Relaxed surfaces of CeCuAsH (P-3m1)

Miller indices refer to the conventional cell with roughly a = 4.1 Å, c = 8.7 Å. A slab's termination, or an adsorbate's site, needn't be the most stable one. Unless it was free, the lattice is the bulk crystal's, which may come from another functional.

A (01-12) slab (8 As, 8 Ce, 8 Cu and 8 H atoms), relaxed in r2SCAN:
32
Lattice="4.1351 0 0 0 11.3622 0 0 0 25.2341" pbc="T T F"
H 0 8.197 7.794
As 2.068 5.647 8.198
As 2.068 1.311 8.442
Ce 0 3.508 8.393
Cu 0 0.279 8.472
Cu 0 6.771 8.659
Ce 2.068 9.022 8.686
H 0 10.166 9.079
Cu 2.068 2.338 10.704
H 2.068 10.281 10.663
As 0 7.923 10.96
Ce 2.068 5.693 11.169
As 0 3.439 11.41
Ce 0 11.311 11.372
Cu 2.068 8.983 11.709
H 2.068 1.081 11.787
H 0 1.176 13.447
Cu 0 4.636 13.525
As 2.068 10.18 13.824
Ce 2.068 2.309 13.862
Ce 0 7.926 14.065
As 2.068 5.696 14.274
Cu 0 11.281 14.53
H 0 3.339 14.571
H 2.068 3.454 16.155
Ce 0 4.597 16.548
Cu 2.068 6.848 16.575
As 0 0.946 16.793
Cu 2.068 1.978 16.762
Ce 2.068 10.112 16.841
As 0 7.973 17.036
H 2.068 5.422 17.44

A (0001) slab (4 As, 4 Ce, 4 Cu and 4 H atoms, net moment 4 μB), relaxed in r2SCAN with the first 7 atoms held:
16
Lattice="4.1351 0 0 -2.0675 3.5811 0 0 0 31.579" pbc="T T F"
Ce 0 0 12.628
As 0 2.387 14.51
Cu 2.068 1.194 14.968
H 2.068 1.194 16.611
Ce 0 0 17.038
H 0 2.387 17.466
Cu 0 2.387 19.108
H 2.068 1.194 7.438
Ce 0 0 8.349
H 0 2.387 8.521
Cu 0 2.387 10.292
As 2.068 1.194 10.632
As 2.068 1.194 19.537
Ce 0 0 21.48
As 0 2.387 23.24
Cu 2.068 1.194 23.486

A (01-13) slab (10 As, 10 Ce, 10 Cu and 10 H atoms, net moment 10 μB), relaxed in r2SCAN with the first 16 atoms held:
40
Lattice="4.1351 0 0 -2.0675 13.9003 0 0 0 26.9298" pbc="T T F"
As 0 3.449 11.457
H 0 12.706 11.469
Ce 0 0 11.896
H 2.068 1.194 12.323
As 2.068 10.451 12.335
Cu 0 11.664 12.738
Ce 0 8.334 13.032
Cu 0 5.004 13.326
H 0 1.574 13.741
As 2.068 6.217 13.729
Ce 2.068 2.768 14.168
H 0 3.962 14.595
As 0 13.219 14.607
Cu 0 0.532 15.01
Ce 2.068 11.102 15.304
Cu 2.068 7.771 15.598
As 2.066 4.834 7.884
Cu -0.001 5.938 8.412
Ce -0.001 2.856 8.481
As 2.065 0.71 9.036
Cu 2.065 13.565 9.065
H 2.063 10.04 9.167
Ce -0.004 11.047 9.817
H 2.065 12.209 9.911
As -0.001 7.692 10.109
Cu 2.067 8.876 10.357
Ce 2.067 5.614 10.716
Cu 2.067 2.228 11.029
As 0 8.95 16.078
H 2.068 4.476 16.301
Ce 0.002 5.601 16.344
H 2.069 6.689 16.926
As 0.002 2.016 17.049
Cu 2.07 3.069 17.039
Ce 0.001 13.789 17.553
Cu -0.001 10.584 18.056
As 2.067 11.762 18.233
H 0.005 6.936 18.482
Ce 2.066 8.446 18.466
H 0 9.377 19.213
